Relaxed crystal structures

CaSiN2 (I-42d), relaxed in r2SCAN+rVV10:
{"group": "I-42d", "cell": {"a": 5.231, "c": 6.949}, "sites": [["Si", "4a", 0, 0, 0], ["Ca", "4b", 0, 0, 0.5], ["N", "8d", 0.1475, 0.25, 0.125]]}

Ca2GeSiN4 (I-4), relaxed in r2SCAN+rVV10:
{"group": "I-4", "cell": {"a": 5.329, "c": 6.997}, "sites": [["Si", "2a", 0, 0, 0], ["Ge", "2c", 0, 0.5, 0.25], ["Ca", "2b", 0, 0, 0.5], ["Ca", "2d", 0, 0.5, 0.75], ["N", "8g", 0.1599, 0.2402, 0.1205]]}

NaGeSiN3 (Cc), relaxed in r2SCAN+rVV10:
{"group": "Cc", "cell": {"a": 9.664, "b": 5.619, "c": 4.981, "beta": 90.14}, "sites": [["Na", "4a", 0, 0.3362, 0.76], ["Si", "4a", 0.1662, 0.1523, 0.2907], ["Ge", "4a", 0.8275, 0.1597, 0.2922], ["N", "4a", 0.2085, 0.1183, 0.6326], ["N", "4a", 0.7815, 0.1385, 0.6543], ["N", "4a", 0.0029, 0.2437, 0.235]]}

CaAlGeN3 (Cc), relaxed in r2SCAN+rVV10:
{"group": "Cc", "cell": {"a": 10.066, "b": 5.776, "c": 5.146, "beta": 89.93}, "sites": [["Ca", "4a", 0, 0.3162, 0.76], ["Al", "4a", 0.1723, 0.1574, 0.2941], ["Ge", "4a", 0.8268, 0.1624, 0.289], ["N", "4a", 0.2054, 0.1344, 0.6513], ["N", "4a", 0.7932, 0.1303, 0.6466], ["N", "4a", 0.9986, 0.2639, 0.2429]]}

CaAlGeN3 (P21), relaxed in r2SCAN+rVV10:
{"group": "P2_1", "cell": {"a": 5.79, "b": 5.147, "c": 5.81, "beta": 120.25}, "sites": [["Ca", "2a", 0.3181, 0.76, 0.3138], ["Al", "2a", 0.3346, 0.2932, 0.9894], ["Ge", "2a", 0.986, 0.2892, 0.3315], ["N", "2a", 0.3357, 0.6493, 0.923], ["N", "2a", 0.9267, 0.6475, 0.3387], ["N", "2a", 0.2635, 0.2432, 0.2666]]}

NaGeSiN3 (P21), relaxed in r2SCAN+rVV10:
{"group": "P2_1", "cell": {"a": 5.59, "b": 4.979, "c": 5.592, "beta": 119.68}, "sites": [["Na", "2a", 0.3391, 0.76, 0.3345], ["Si", "2a", 0.3295, 0.2912, 0.9858], ["Ge", "2a", 0.986, 0.2918, 0.3191], ["N", "2a", 0.3539, 0.633, 0.9206], ["N", "2a", 0.9109, 0.6542, 0.3328], ["N", "2a", 0.2511, 0.2348, 0.2356]]}

NaGeSiN3 (Cc), relaxed in r2SCAN+rVV10:
{"group": "Cc", "cell": {"a": 5.446, "b": 9.862, "c": 5.146, "beta": 104.22}, "sites": [["Na", "4a", 0, 0.0772, 0], ["Si", "4a", 0.0124, 0.4151, -0.0371], ["Ge", "4a", -0.0165, 0.7405, -0.0435], ["N", "4a", 0.4404, 0.0693, 0.1082], ["N", "4a", 0.3203, 0.3757, 0.0672], ["N", "4a", 0.3376, 0.7887, 0.0803]]}

LiGeSiN3 (Cc), relaxed in r2SCAN+rVV10:
{"group": "Cc", "cell": {"a": 5.274, "b": 9.33, "c": 5.146, "beta": 106.68}, "sites": [["Li", "4a", 0, 0.0774, 0], ["Si", "4a", 0.0155, 0.4185, 0.0005], ["Ge", "4a", -0.0054, 0.7497, -0.0038], ["N", "4a", 0.4129, 0.0739, 0.1406], ["N", "4a", 0.3471, 0.4004, 0.1087], ["N", "4a", 0.3661, 0.7729, 0.1164]]}

LiGeSiN3 (Cc), relaxed in r2SCAN+rVV10:
{"group": "Cc", "cell": {"a": 9.35, "b": 5.386, "c": 4.899, "beta": 90.04}, "sites": [["Li", "4a", 0, 0.3413, 0.76], ["Si", "4a", 0.1615, 0.1621, 0.2676], ["Ge", "4a", 0.8326, 0.1695, 0.269], ["N", "4a", 0.1869, 0.1331, 0.6224], ["N", "4a", 0.8032, 0.1546, 0.6455], ["N", "4a", 0.004, 0.2888, 0.1762]]}
